Relaxed structures: Fd-3m MgSc2S4(110) on P21/m ZrSe3(001)

1 cell of MgSc2S4(110) on 4 of ZrSe3(001), with [1-10] along [010]; the film is strained by +1.9% and +0.0% in the plane and −0.9% along its normal. The learned potential PET-MAD placed the film on the substrate, for up to three pairs of terminations. DFT then relaxed up to 6 Å on each side of the interface, with the rest of the substrate held and the rest of the film rigid, and the same atoms of each slab alone.

The interface (10 Mg, 40 S, 20 Sc, 72 Se and 24 Zr atoms), relaxed in r2SCAN+rVV10:
166
Lattice="7.522 0 0 0 10.8353 0 0 0 60.48" pbc="T T F"
Se 0.933 2.155 7.139
Se 4.694 2.155 7.139
Se 0.942 5.233 7.114
Se 4.703 5.233 7.114
Se 0.933 7.573 7.139
Se 4.694 7.573 7.139
Se 0.942 10.65 7.114
Se 4.703 10.65 7.114
Zr 2.818 0.978 8.76
Zr 6.579 0.978 8.76
Zr 2.818 6.396 8.76
Zr 6.579 6.396 8.76
Se 2.821 3.69 9.747
Se 6.582 3.69 9.747
Se 2.821 9.107 9.747
Se 6.582 9.107 9.747
Se 0.939 0.977 10.742
Se 4.7 0.977 10.742
Se 0.939 6.395 10.742
Se 4.7 6.395 10.742
Zr 0.94 3.688 11.728
Zr 4.701 3.688 11.728
Zr 0.94 9.106 11.728
Zr 4.701 9.106 11.728
Se 2.821 2.49 13.333
Se 6.582 2.49 13.333
Se 2.821 7.908 13.333
Se 6.582 7.908 13.333
Se 2.821 4.844 13.39
Se 6.582 4.844 13.39
Se 2.821 10.261 13.39
Se 6.582 10.261 13.39
Se 0.94 1.056 16.569
Se 4.701 1.056 16.569
Se 0.94 3.41 16.627
Se 4.701 3.41 16.627
Se 0.94 6.474 16.569
Se 4.701 6.474 16.569
Se 0.94 8.828 16.627
Se 4.701 8.828 16.627
Zr 2.821 2.211 18.231
Zr 6.582 2.211 18.231
Zr 2.821 7.629 18.231
Zr 6.582 7.629 18.231
Se 2.821 4.924 19.204
Se 6.582 4.924 19.204
Se 2.821 10.342 19.204
Se 6.582 10.342 19.204
Se 0.94 2.209 20.22
Se 4.701 2.209 20.22
Se 0.94 7.627 20.22
Se 4.701 7.627 20.22
Zr 0.94 4.922 21.192
Zr 4.701 4.922 21.192
Zr 0.94 10.34 21.192
Zr 4.701 10.34 21.192
Se 2.821 3.724 22.797
Se 6.582 3.724 22.797
Se 2.821 9.141 22.797
Se 6.582 9.141 22.797
Se 2.821 0.66 22.854
Se 6.582 0.66 22.854
Se 2.821 6.078 22.854
Se 6.582 6.078 22.854
Se 0.94 2.29 26.033
Se 4.701 2.29 26.033
Se 0.94 7.708 26.033
Se 4.701 7.708 26.033
Se 0.94 4.644 26.091
Se 4.701 4.644 26.091
Se 0.94 10.062 26.091
Se 4.701 10.062 26.091
Zr 2.821 3.445 27.695
Zr 6.582 3.445 27.695
Zr 2.821 8.863 27.695
Zr 6.582 8.863 27.695
Se 2.821 0.745 28.672
Se 6.589 0.743 28.67
Se 2.819 6.163 28.662
Se 6.58 6.166 28.655
Se 0.942 3.436 29.679
Se 4.7 3.452 29.677
Se 0.938 8.848 29.688
Se 4.704 8.86 29.688
Zr 0.929 6.141 30.642
Zr 4.701 6.181 30.632
Zr 0.943 0.726 30.678
Zr 4.712 0.755 30.666
Se 2.843 4.892 32.134
Se 6.535 4.876 32.088
Se 2.865 10.323 32.166
Se 6.566 10.324 32.205
Se 2.806 1.825 32.409
Se 6.596 1.831 32.408
Se 2.79 7.237 32.454
Se 6.632 7.203 32.479
S 0.712 4.406 34.898
S 1.149 9.419 34.898
Sc 1.186 6.894 35.018
S 3.397 1.182 36.286
Mg 1.491 2.614 36.367
S 6.922 1.336 36.569
S 3.056 7.024 36.557
Mg 6.702 4.65 36.748
S 6.901 7.101 36.712
Sc 2.955 9.59 36.663
Sc 7.082 9.706 36.775
Sc 5.026 1.443 38.201
S 4.993 9.674 38.225
S 5.018 4.036 38.404
S 1.205 4.22 38.42
Sc 1.332 6.841 38.436
S 1.306 9.452 38.505
S 6.76 1.528 40.23
S 3.257 1.56 40.176
Sc 3.144 4.107 40.214
Sc 6.874 4.085 40.249
S 7.005 6.7 40.242
Mg 5.045 8.181 40.181
S 3.075 6.698 40.271
Mg 1.257 0.208 40.366
S 5.007 3.992 41.992
S 1.245 4.227 41.996
Sc 5.005 1.4 42.081
Sc 1.243 6.82 42.086
S 1.246 9.41 42.175
S 5.005 9.644 42.172
S 3.218 1.281 43.946
S 6.793 1.285 43.946
Mg 1.246 2.744 43.946
Mg 5.007 5.47 43.946
S 3.034 6.933 43.947
S 6.976 6.939 43.947
Sc 3.128 9.524 43.947
Sc 6.885 9.531 43.947
S 1.246 9.41 45.718
S 5.006 9.644 45.722
Sc 5.004 1.402 45.811
Sc 1.244 6.817 45.806
S 5.008 3.992 45.901
S 1.244 4.226 45.897
Mg 1.246 0.052 47.672
S 3.215 1.521 47.672
S 6.795 1.515 47.672
Sc 3.124 4.113 47.672
Sc 6.889 4.106 47.673
S 3.031 6.703 47.671
S 6.979 6.699 47.671
Mg 5.007 8.162 47.672
S 5.005 3.954 49.435
S 1.244 4.209 49.458
Sc 1.243 6.732 49.466
S 1.246 9.346 49.512
Sc 5.005 1.361 49.658
S 5.006 9.595 49.742
Mg 5.008 5.65 51.032
S 3.092 7.008 51.341
S 6.917 7.017 51.343
Sc 2.94 9.678 51.286
Sc 7.073 9.684 51.286
S 3.175 1.256 51.396
S 6.835 1.264 51.395
Mg 1.246 2.784 51.631
Sc 1.243 6.701 52.944
S 1.243 9.268 53.13
S 1.235 4.421 53.397

The strained slab of Fd-3m MgSc2S4(110) alone (10 Mg, 40 S and 20 Sc atoms), relaxed in r2SCAN+rVV10:
70
Lattice="7.522 0 0 0 10.8353 0 0 0 32" pbc="T T F"
S 0.631 4.42 6.693
S 1.179 9.313 6.71
Sc 1.175 6.825 7.037
S 3.355 1.177 8.222
Mg 1.474 2.649 8.182
S 6.931 1.335 8.467
S 3.062 6.991 8.515
Sc 2.959 9.577 8.529
Mg 6.696 4.629 8.626
Sc 7.108 9.713 8.612
S 6.895 7.089 8.667
Sc 5.025 1.429 10.095
S 5.016 9.658 10.076
S 5.024 4.024 10.301
S 1.204 4.219 10.302
Sc 1.329 6.846 10.384
S 1.308 9.459 10.372
S 3.264 1.549 12.077
S 6.763 1.518 12.125
Sc 3.147 4.095 12.108
Sc 6.88 4.073 12.142
Mg 5.049 8.194 12.063
S 3.089 6.693 12.185
S 6.997 6.695 12.161
Mg 1.26 0.199 12.251
S 5.013 3.988 13.888
S 1.251 4.223 13.892
Sc 5.011 1.396 13.977
Sc 1.249 6.816 13.982
S 1.253 9.406 14.071
S 5.011 9.64 14.068
S 3.224 1.277 15.842
S 6.799 1.281 15.842
Mg 1.252 2.741 15.842
Mg 5.013 5.466 15.842
S 3.04 6.929 15.842
S 6.982 6.934 15.843
Sc 3.135 9.52 15.843
Sc 6.891 9.527 15.842
S 1.252 9.406 17.613
S 5.012 9.64 17.617
Sc 5.01 1.398 17.707
Sc 1.25 6.813 17.702
S 5.014 3.988 17.796
S 1.25 4.222 17.793
Mg 1.252 0.048 19.568
S 3.221 1.517 19.568
S 6.801 1.511 19.568
Sc 3.13 4.109 19.568
Sc 6.896 4.102 19.569
S 3.038 6.699 19.567
S 6.985 6.695 19.567
Mg 5.013 8.158 19.567
S 5.011 3.95 21.331
S 1.251 4.205 21.354
Sc 1.249 6.728 21.362
S 1.252 9.342 21.408
Sc 5.011 1.357 21.554
S 5.012 9.591 21.638
Mg 5.014 5.646 22.927
S 3.099 7.004 23.237
S 6.923 7.013 23.238
Sc 2.946 9.674 23.182
Sc 7.079 9.681 23.181
S 3.181 1.252 23.292
S 6.842 1.26 23.291
Mg 1.252 2.78 23.527
Sc 1.249 6.697 24.84
S 1.249 9.264 25.026
S 1.241 4.418 25.293
